Relaxed crystal structures

La5Si4 (P6/mmm), relaxed in r2SCAN:
{"group": "P6/mmm", "cell": {"a": 11.164, "c": 4.528}, "sites": [["La", "1a", 0, 0, 0], ["La", "6l", 0.2059, 0.4118, 0], ["La", "3g", 0.5, 0, 0.5], ["Si", "6k", 0.2156, 0, 0.5], ["Si", "2d", "1/3", "2/3", 0.5]]}

Th5Si4 (P6/mmm), relaxed in r2SCAN:
{"group": "P6/mmm", "cell": {"a": 11.089, "c": 4.197}, "sites": [["Th", "1a", 0, 0, 0], ["Th", "6l", 0.21, 0.42, 0], ["Th", "3g", 0.5, 0, 0.5], ["Si", "6k", 0.2213, 0, 0.5], ["Si", "2d", "1/3", "2/3", 0.5]]}

Ce5Si4 (P6/mmm), relaxed in r2SCAN:
{"group": "P6/mmm", "cell": {"a": 10.928, "c": 4.291}, "sites": [["Ce", "1a", 0, 0, 0], ["Ce", "6l", 0.2086, 0.4172, 0], ["Ce", "3g", 0.5, 0, 0.5], ["Si", "6k", 0.2185, 0, 0.5], ["Si", "2d", "1/3", "2/3", 0.5]]}

Pr5Si4 (P6/mmm), relaxed in r2SCAN:
{"group": "P6/mmm", "cell": {"a": 11.05, "c": 4.446}, "sites": [["Pr", "1a", 0, 0, 0], ["Pr", "6l", 0.2066, 0.4132, 0], ["Pr", "3g", 0.5, 0, 0.5], ["Si", "6k", 0.2171, 0, 0.5], ["Si", "2d", "1/3", "2/3", 0.5]]}

Ac5Si4 (P6/mmm), relaxed in r2SCAN:
{"group": "P6/mmm", "cell": {"a": 11.526, "c": 4.774}, "sites": [["Ac", "1a", 0, 0, 0], ["Ac", "6l", 0.2046, 0.4092, 0], ["Ac", "3g", 0.5, 0, 0.5], ["Si", "6k", 0.211, 0, 0.5], ["Si", "2d", "1/3", "2/3", 0.5]]}

U5Si4 (P6/mmm), relaxed in r2SCAN:
{"group": "P6/mmm", "cell": {"a": 10.555, "c": 4.031}, "sites": [["U", "1a", 0, 0, 0], ["U", "6l", 0.2116, 0.4232, 0], ["U", "3g", 0.5, 0, 0.5], ["Si", "6k", 0.2252, 0, 0.5], ["Si", "2d", "1/3", "2/3", 0.5]]}
